Relaxed surfaces of AlZr3Ru12C4 (P4/mmm)

Miller indices refer to the conventional cell with roughly a = 5.7 Å, c = 8.1 Å. A slab's termination, or an adsorbate's site, needn't be the most stable one. Unless it was free, the lattice is the bulk crystal's, which may come from another functional.

A (001) slab (1 Al, 4 C, 12 Ru and 3 Zr atoms), relaxed in RPBE with the first 10 atoms held:
20
Lattice="5.7849 0 0 0 5.7849 0 0 0 21.1514" pbc="T T F"
C 2.892 0 9.538
Ru 1.442 1.442 9.531
Ru 4.343 1.442 9.531
C 0 2.892 9.538
Ru 1.442 4.343 9.531
Ru 4.343 4.343 9.531
Zr 0 0 11.591
Ru 2.892 0 11.591
Ru 0 2.892 11.591
Zr 2.892 2.892 11.591
Ru 2.892 0 7.589
Ru 0 2.892 7.589
Zr 2.892 2.892 7.636
Al 0 0 7.755
Ru 1.445 1.445 13.498
Ru 4.34 1.445 13.498
Ru 1.445 4.34 13.498
Ru 4.34 4.34 13.498
C 2.892 0 13.725
C 0 2.892 13.725

A (001) slab (1 Al, 4 C, 12 Ru and 3 Zr atoms), relaxed in RPBE with the first 10 atoms held:
20
Lattice="5.7849 0 0 0 5.7849 0 0 0 21.1514" pbc="T T F"
Ru 2.892 0 6.339
Ru 0 2.892 6.339
Zr 2.892 2.892 6.386
Al 0 0 6.505
C 2.892 0 8.288
Ru 1.442 1.442 8.281
Ru 4.343 1.442 8.281
C 0 2.892 8.288
Ru 1.442 4.343 8.281
Ru 4.343 4.343 8.281
Ru 2.892 0 10.362
Ru 0 2.892 10.362
Zr 2.892 2.892 10.432
Zr 0 0 10.455
Ru 1.446 1.446 12.291
Ru 4.338 1.446 12.291
Ru 1.446 4.338 12.291
Ru 4.338 4.338 12.291
C 2.892 0 12.51
C 0 2.892 12.51

A (001) slab (1 Al, 4 C, 12 Ru and 3 Zr atoms), relaxed in RPBE with the first 10 atoms held:
20
Lattice="5.7849 0 0 0 5.7849 0 0 0 21.1514" pbc="T T F"
C 2.892 0 6.176
C 0 2.892 6.176
Ru 1.445 1.445 6.403
Ru 4.34 1.445 6.403
Ru 1.445 4.34 6.403
Ru 4.34 4.34 6.403
Zr 0 0 8.31
Ru 2.892 0 8.31
Ru 0 2.892 8.31
Zr 2.892 2.892 8.31
C 2.892 0 10.395
Ru 1.459 1.459 10.427
Ru 4.326 1.459 10.427
C 0 2.892 10.395
Ru 1.459 4.326 10.427
Ru 4.326 4.326 10.427
Al 0 0 12.177
Ru 2.892 0 12.349
Ru 0 2.892 12.349
Zr 2.892 2.892 12.32

A (001) slab with N added as an adsorbate (1 Al, 4 C, 1 N, 12 Ru and 3 Zr atoms), relaxed in RPBE with the first 10 atoms held:
21
Lattice="5.7849 0 0 0 5.7849 0 0 0 21.1514" pbc="T T F"
C 2.892 0 6.176
C 0 2.892 6.176
Ru 1.445 1.445 6.403
Ru 4.34 1.445 6.403
Ru 1.445 4.34 6.403
Ru 4.34 4.34 6.403
Zr 0 0 8.31
Ru 2.892 0 8.31
Ru 0 2.892 8.31
Zr 2.892 2.892 8.31
Ru 4.321 4.321 10.338
C 5.78 2.883 10.381
C 2.883 5.78 10.381
Ru 4.35 1.436 10.473
Ru 1.467 1.467 10.486
Ru 1.436 4.35 10.473
Al 0.087 0.087 12.253
Zr 2.815 2.815 12.403
Ru 5.635 3.085 12.365
Ru 3.085 5.635 12.365
N 4.434 4.434 13.152
